Relaxed surfaces of Sc2Mo3O12 (Pbcn)

Miller indices refer to the conventional cell with roughly a = 13.3 Å, b = 9.6 Å, c = 9.7 Å. A slab's termination, or an adsorbate's site, needn't be the most stable one. Unless it was free, the lattice is the bulk crystal's, which may come from another functional.

A (100) slab with H added as an adsorbate (1 H, 12 Mo, 48 O and 8 Sc atoms, net moment 1 μB), relaxed in r2SCAN+U with the first 20 atoms held:
69
Lattice="9.5941 0 0 0 9.6884 0 0 0 27.9029" pbc="T T F"
O 1.682 0.283 6.166
O 7.88 5.157 6.159
O 1.303 2.936 7.141
O 8.298 7.795 7.155
O 8.746 0.928 7.341
O 0.829 5.757 7.329
Mo 0.932 1.194 7.373
Mo 8.647 6.047 7.371
Sc 2.255 4.507 7.975
Sc 7.324 9.356 7.981
O 3.974 3.287 8.073
O 5.616 8.116 8.06
O 5.976 1.223 8.245
O 3.587 6.084 8.24
O 1.565 0.69 8.971
O 8.016 5.537 8.968
Mo 5.026 2.393 9.164
Mo 4.556 7.239 9.157
O 1.74 4.253 9.896
O 7.829 9.104 9.905
O 6.1 3.511 10.003
O 3.489 8.367 9.992
O 4.019 1.556 10.348
O 5.551 6.388 10.345
Sc 2.396 0.277 10.783
Sc 7.184 5.122 10.78
O 8.829 3.869 11.25
O 0.741 8.744 11.288
Mo 0.973 3.665 11.395
Mo 8.593 8.513 11.406
O 1.377 1.966 11.609
O 8.211 6.805 11.599
O 3.245 9.452 12.641
O 1.561 4.62 12.747
O 6.413 4.587 12.668
O 7.968 9.436 12.756
O 6.148 1.951 13.839
O 3.351 6.83 13.846
Mo 5.775 3.661 14.014
Mo 3.79 8.525 14.024
O 4.035 3.896 14.1
O 5.53 8.699 14.203
Sc 2.382 5.094 14.622
Sc 7.186 0.272 14.667
O 8.805 1.59 15.026
O 0.702 6.255 15.151
O 1.404 3.409 15.368
O 8.361 8.369 15.401
O 6.503 4.265 15.528
O 2.992 9.175 15.484
Mo 0.24 2.392 16.212
Mo 9.339 7.207 16.29
O 3.234 5.493 16.443
O 6.429 0.639 16.477
O 1.095 1.188 17.184
O 8.278 6.16 17.239
O 8.832 3.393 17.258
Sc 7.048 4.483 17.442
O 0.844 8.055 17.377
Sc 2.495 9.366 17.411
Mo 5.66 1.16 18.042
Mo 3.838 6.05 18.03
O 3.868 0.966 18.102
O 5.598 5.693 18.16
O 3.585 7.825 18.162
O 6.208 2.863 18.273
H 6.421 8.666 18.934
O 6.361 9.578 19.249
O 2.99 5.261 19.26

A (100) slab with H added as an adsorbate (1 H, 12 Mo, 48 O and 8 Sc atoms, net moment 1 μB), relaxed in r2SCAN+U with the first 20 atoms held:
69
Lattice="9.5941 0 0 0 9.6884 0 0 0 27.9029" pbc="T T F"
O 1.682 0.283 6.166
O 7.88 5.157 6.159
O 1.303 2.936 7.141
O 8.298 7.795 7.155
O 8.746 0.928 7.341
O 0.829 5.757 7.329
Mo 0.932 1.194 7.373
Mo 8.647 6.047 7.371
Sc 2.255 4.507 7.975
Sc 7.324 9.356 7.981
O 3.974 3.287 8.073
O 5.616 8.116 8.06
O 5.976 1.223 8.245
O 3.587 6.084 8.24
O 1.565 0.69 8.971
O 8.016 5.537 8.968
Mo 5.026 2.393 9.164
Mo 4.556 7.239 9.157
O 1.74 4.253 9.896
O 7.829 9.104 9.905
O 6.098 3.512 10.005
O 3.49 8.367 9.993
O 4.018 1.555 10.347
O 5.551 6.387 10.345
Sc 2.395 0.277 10.783
Sc 7.184 5.121 10.78
O 8.827 3.865 11.244
O 0.741 8.743 11.286
Mo 0.972 3.663 11.393
Mo 8.594 8.512 11.405
O 1.377 1.964 11.608
O 8.212 6.804 11.598
O 3.238 9.445 12.641
O 1.556 4.619 12.745
O 6.422 4.584 12.672
O 7.969 9.434 12.757
O 6.149 1.944 13.832
O 3.347 6.819 13.845
Mo 5.78 3.654 14.013
Mo 3.787 8.514 14.021
O 4.041 3.892 14.093
O 5.528 8.687 14.193
Sc 2.382 5.08 14.62
Sc 7.179 0.262 14.666
O 8.796 1.575 15.046
O 0.702 6.24 15.157
O 1.413 3.383 15.352
O 8.363 8.36 15.393
O 6.507 4.249 15.532
O 2.994 9.16 15.484
Mo 0.249 2.381 16.214
Mo 9.338 7.202 16.288
O 3.235 5.473 16.439
O 6.405 0.626 16.468
O 1.106 1.18 17.188
O 8.273 6.165 17.243
O 8.857 3.4 17.258
Sc 7.062 4.475 17.442
O 0.841 8.056 17.373
Sc 2.502 9.349 17.411
Mo 5.67 1.157 18.048
Mo 3.837 6.027 18.028
O 3.882 0.943 18.102
O 5.597 5.671 18.157
O 3.574 7.801 18.163
O 6.258 2.843 18.284
H 6.533 8.69 18.901
O 2.992 5.231 19.256
O 6.392 9.581 19.25

A (100) slab with H added as an adsorbate (1 H, 12 Mo, 48 O and 8 Sc atoms, net moment 1 μB), relaxed in r2SCAN+U with the first 20 atoms held:
69
Lattice="9.5941 0 0 0 9.6884 0 0 0 27.9029" pbc="T T F"
O 1.682 0.283 6.166
O 7.88 5.157 6.159
O 1.303 2.936 7.141
O 8.298 7.795 7.155
O 8.746 0.928 7.341
O 0.829 5.757 7.329
Mo 0.932 1.194 7.373
Mo 8.647 6.047 7.371
Sc 2.255 4.507 7.975
Sc 7.324 9.356 7.981
O 3.974 3.287 8.073
O 5.616 8.116 8.06
O 5.976 1.223 8.245
O 3.587 6.084 8.24
O 1.565 0.69 8.971
O 8.016 5.537 8.968
Mo 5.026 2.393 9.164
Mo 4.556 7.239 9.157
O 1.74 4.253 9.896
O 7.829 9.104 9.905
O 6.117 3.514 9.971
O 3.481 8.37 9.977
O 4.022 1.562 10.358
O 5.55 6.392 10.351
Sc 2.393 0.285 10.783
Sc 7.183 5.118 10.779
O 8.849 3.906 11.28
O 0.708 8.775 11.325
Mo 0.994 3.681 11.411
Mo 8.562 8.54 11.429
O 1.387 1.976 11.621
O 8.18 6.835 11.624
O 6.37 4.458 12.595
O 3.275 9.415 12.598
O 1.609 4.639 12.746
O 7.912 9.481 12.773
O 3.256 6.9 14.025
O 6.086 1.954 14.078
Mo 5.782 3.701 14.064
Mo 3.756 8.587 14.065
O 4.058 3.994 14.193
O 5.508 8.699 14.269
Sc 7.183 0.26 14.68
Sc 2.331 5.078 14.691
O 8.628 1.642 15.215
O 0.61 6.167 15.187
O 1.386 3.31 15.291
O 6.617 4.488 15.416
O 8.415 8.411 15.371
O 2.955 9.401 15.43
Mo 0.21 2.442 16.275
Mo 9.335 7.223 16.307
O 3.092 5.391 16.552
O 6.328 0.125 16.681
H 6.085 8.881 16.773
O 1.02 1.224 17.255
O 8.962 3.585 17.307
O 8.215 6.285 17.277
O 0.919 8.039 17.344
Sc 7.045 4.476 17.398
Sc 2.499 9.451 17.393
O 6.271 2.756 17.77
O 3.786 7.916 17.845
Mo 3.831 6.119 18.012
O 3.763 1.058 18.164
O 5.535 5.588 18.164
Mo 5.595 1.092 18.296
O 2.954 5.652 19.377
O 6.39 0.461 19.643

A (100) slab with H added as an adsorbate (1 H, 12 Mo, 48 O and 8 Sc atoms, net moment 1 μB), relaxed in r2SCAN+U with the first 20 atoms held:
69
Lattice="9.5941 0 0 0 9.6884 0 0 0 27.9029" pbc="T T F"
O 1.682 0.283 6.166
O 7.88 5.157 6.159
O 1.303 2.936 7.141
O 8.298 7.795 7.155
O 8.746 0.928 7.341
O 0.829 5.757 7.329
Mo 0.932 1.194 7.373
Mo 8.647 6.047 7.371
Sc 2.255 4.507 7.975
Sc 7.324 9.356 7.981
O 3.974 3.287 8.073
O 5.616 8.116 8.06
O 5.976 1.223 8.245
O 3.587 6.084 8.24
O 1.565 0.69 8.971
O 8.016 5.537 8.968
Mo 5.026 2.393 9.164
Mo 4.556 7.239 9.157
O 1.74 4.253 9.896
O 7.829 9.104 9.905
O 6.108 3.51 9.992
O 3.49 8.371 9.986
O 5.553 6.39 10.344
O 4.024 1.556 10.357
Sc 2.397 0.274 10.787
Sc 7.187 5.121 10.775
O 8.837 3.89 11.28
O 0.734 8.734 11.271
Mo 0.984 3.664 11.402
Mo 8.59 8.512 11.406
O 1.376 1.959 11.607
O 8.203 6.807 11.604
O 6.355 4.592 12.637
O 3.198 9.373 12.642
O 1.602 4.601 12.747
O 7.979 9.439 12.768
O 6.266 2 13.902
O 3.403 6.778 13.927
Mo 5.798 3.692 14.031
Mo 3.789 8.493 14.041
O 4.053 3.835 14.158
O 5.53 8.724 14.181
Sc 7.192 0.228 14.665
Sc 2.381 5.048 14.676
O 0.748 6.332 15.134
O 8.892 1.344 15.155
O 1.243 3.418 15.352
O 8.213 8.253 15.438
O 6.554 4.405 15.491
O 3.011 9.166 15.489
Mo 0.248 2.307 16.287
Mo 9.351 7.214 16.294
O 6.356 0.708 16.484
O 3.139 5.264 16.509
O 1.26 1.253 17.255
O 8.712 3.219 17.318
O 8.434 6.087 17.309
O 0.805 8.17 17.33
Sc 7.108 4.51 17.4
Sc 2.61 9.263 17.466
Mo 5.712 1.295 18.048
Mo 3.739 5.847 18.123
O 3.593 7.719 18.101
O 3.975 0.911 18.15
O 5.934 3.092 18.169
O 5.762 5.974 18.17
H 6.053 6.887 18.307
O 6.543 0.515 19.297
O 3.127 5.205 19.557

A (100) slab with H added as an adsorbate (1 H, 12 Mo, 48 O and 8 Sc atoms, net moment 1 μB), relaxed in r2SCAN+U with the first 20 atoms held:
69
Lattice="9.5941 0 0 0 9.6884 0 0 0 27.9029" pbc="T T F"
O 1.682 0.283 6.166
O 7.88 5.157 6.159
O 1.303 2.936 7.141
O 8.298 7.795 7.155
O 8.746 0.928 7.341
O 0.829 5.757 7.329
Mo 0.932 1.194 7.373
Mo 8.647 6.047 7.371
Sc 2.255 4.507 7.975
Sc 7.324 9.356 7.981
O 3.974 3.287 8.073
O 5.616 8.116 8.06
O 5.976 1.223 8.245
O 3.587 6.084 8.24
O 1.565 0.69 8.971
O 8.016 5.537 8.968
Mo 5.026 2.393 9.164
Mo 4.556 7.239 9.157
O 1.74 4.253 9.896
O 7.829 9.104 9.905
O 6.098 3.51 10.008
O 3.493 8.369 9.994
O 4.019 1.557 10.347
O 5.554 6.39 10.342
Sc 2.4 0.283 10.779
Sc 7.179 5.116 10.784
O 8.815 3.86 11.241
O 0.754 8.726 11.269
Mo 0.963 3.659 11.389
Mo 8.607 8.507 11.395
O 1.37 1.958 11.605
O 8.219 6.804 11.592
O 3.279 9.483 12.63
O 1.538 4.611 12.74
O 6.385 4.622 12.679
O 8 9.434 12.758
O 3.419 6.827 13.715
O 6.108 1.966 13.793
Mo 5.74 3.677 14.012
Mo 3.832 8.512 13.978
O 4.002 3.913 14.113
O 5.57 8.719 14.192
Sc 7.203 0.328 14.603
Sc 2.373 5.171 14.615
O 8.755 1.706 14.956
O 0.687 6.424 14.991
O 1.309 3.549 15.436
O 2.993 9.087 15.449
O 6.46 4.242 15.538
O 8.409 8.534 15.502
Mo 0.161 2.459 16.202
Mo 9.396 7.278 16.25
O 6.395 0.789 16.429
O 3.135 5.7 16.372
O 1.029 1.19 17.101
O 8.358 6.154 17.122
O 8.725 3.361 17.294
Sc 2.472 9.456 17.323
O 0.989 7.995 17.366
Sc 6.966 4.62 17.459
O 3.839 1.189 17.753
Mo 5.623 1.289 17.956
O 5.56 5.801 18.07
Mo 3.708 6.077 18.071
O 3.744 8.085 18.346
O 6.136 2.951 18.357
H 4.561 8.421 18.759
O 6.033 0.166 19.173
O 2.898 5.422 19.399

A (100) slab with H added as an adsorbate (1 H, 12 Mo, 48 O and 8 Sc atoms, net moment 1 μB), relaxed in r2SCAN+U with the first 20 atoms held:
69
Lattice="9.5941 0 0 0 9.6884 0 0 0 27.9029" pbc="T T F"
O 1.682 0.283 6.166
O 7.88 5.157 6.159
O 1.303 2.936 7.141
O 8.298 7.795 7.155
O 8.746 0.928 7.341
O 0.829 5.757 7.329
Mo 0.932 1.194 7.373
Mo 8.647 6.047 7.371
Sc 2.255 4.507 7.975
Sc 7.324 9.356 7.981
O 3.974 3.287 8.073
O 5.616 8.116 8.06
O 5.976 1.223 8.245
O 3.587 6.084 8.24
O 1.565 0.69 8.971
O 8.016 5.537 8.968
Mo 5.026 2.393 9.164
Mo 4.556 7.239 9.157
O 1.74 4.253 9.896
O 7.829 9.104 9.905
O 6.102 3.51 10
O 3.491 8.368 9.993
O 4.019 1.557 10.35
O 5.552 6.388 10.344
Sc 2.398 0.278 10.783
Sc 7.182 5.12 10.78
O 8.828 3.872 11.254
O 0.744 8.739 11.283
Mo 0.974 3.666 11.396
Mo 8.596 8.51 11.402
O 1.374 1.965 11.607
O 8.212 6.803 11.598
O 3.252 9.463 12.638
O 6.388 4.583 12.658
O 1.562 4.614 12.752
O 7.974 9.434 12.756
O 3.377 6.83 13.815
O 6.128 1.956 13.854
Mo 5.759 3.669 14.017
Mo 3.802 8.527 14.015
O 4.02 3.904 14.123
O 5.54 8.717 14.21
Sc 2.377 5.125 14.624
Sc 7.201 0.287 14.652
O 8.801 1.64 14.973
O 0.71 6.315 15.107
O 1.373 3.475 15.423
O 8.374 8.416 15.433
O 6.498 4.288 15.516
O 2.99 9.154 15.474
Mo 0.206 2.411 16.205
Mo 9.354 7.225 16.286
O 3.226 5.59 16.435
O 6.48 0.669 16.49
O 1.052 1.176 17.143
O 8.307 6.137 17.199
O 8.769 3.35 17.28
Sc 7.021 4.495 17.44
O 0.875 8.036 17.387
Sc 2.492 9.401 17.398
O 3.832 1.054 18.01
Mo 5.641 1.183 18.003
Mo 3.843 6.123 18.026
O 5.596 5.745 18.151
O 3.64 7.908 18.19
O 6.106 2.914 18.251
H 5.852 8.72 19.172
O 2.989 5.337 19.253
O 6.179 9.622 19.306

A (100) slab (12 Mo, 48 O and 8 Sc atoms), relaxed in r2SCAN+U with the first 20 atoms held:
68
Lattice="9.5941 0 0 0 9.6884 0 0 0 27.9029" pbc="T T F"
O 1.682 0.283 6.166
O 7.88 5.157 6.159
O 1.303 2.936 7.141
O 8.298 7.795 7.155
O 8.746 0.928 7.341
O 0.829 5.757 7.329
Mo 0.932 1.194 7.373
Mo 8.647 6.047 7.371
Sc 2.255 4.507 7.975
Sc 7.324 9.356 7.981
O 3.974 3.287 8.073
O 5.616 8.116 8.06
O 5.976 1.223 8.245
O 3.587 6.084 8.24
O 1.565 0.69 8.971
O 8.016 5.537 8.968
Mo 5.026 2.393 9.164
Mo 4.556 7.239 9.157
O 1.74 4.253 9.896
O 7.829 9.104 9.905
O 6.103 3.509 10.001
O 3.495 8.369 9.997
O 5.553 6.387 10.341
O 4.02 1.556 10.351
Sc 2.398 0.278 10.785
Sc 7.182 5.121 10.781
O 8.83 3.881 11.264
O 0.749 8.725 11.263
Mo 0.976 3.665 11.397
Mo 8.602 8.511 11.398
O 1.37 1.962 11.604
O 8.207 6.808 11.602
O 1.581 4.61 12.746
O 6.379 4.601 12.659
O 3.21 9.448 12.658
O 8.001 9.451 12.751
O 6.165 1.959 13.816
O 3.41 6.809 13.817
Mo 5.775 3.665 14.014
Mo 3.807 8.512 14.016
O 4.035 3.883 14.144
O 5.547 8.723 14.155
Sc 7.198 0.276 14.63
Sc 2.384 5.118 14.627
O 8.818 1.557 15.059
O 0.749 6.372 15.072
O 1.317 3.497 15.396
O 8.297 8.366 15.405
O 6.541 4.259 15.51
O 3.034 9.112 15.506
Mo 0.234 2.395 16.242
Mo 9.352 7.236 16.252
O 3.206 5.526 16.448
O 6.38 0.674 16.455
O 1.176 1.227 17.171
O 8.378 6.093 17.178
O 8.781 3.304 17.325
O 0.824 8.116 17.343
Sc 7.054 4.51 17.433
Sc 2.527 9.358 17.428
Mo 5.735 1.193 18.043
Mo 3.846 6.044 18.038
O 3.955 0.927 18.064
O 5.621 5.756 18.074
O 6.111 2.936 18.267
O 3.498 7.793 18.251
O 6.473 0.291 19.264
O 3.088 5.158 19.259
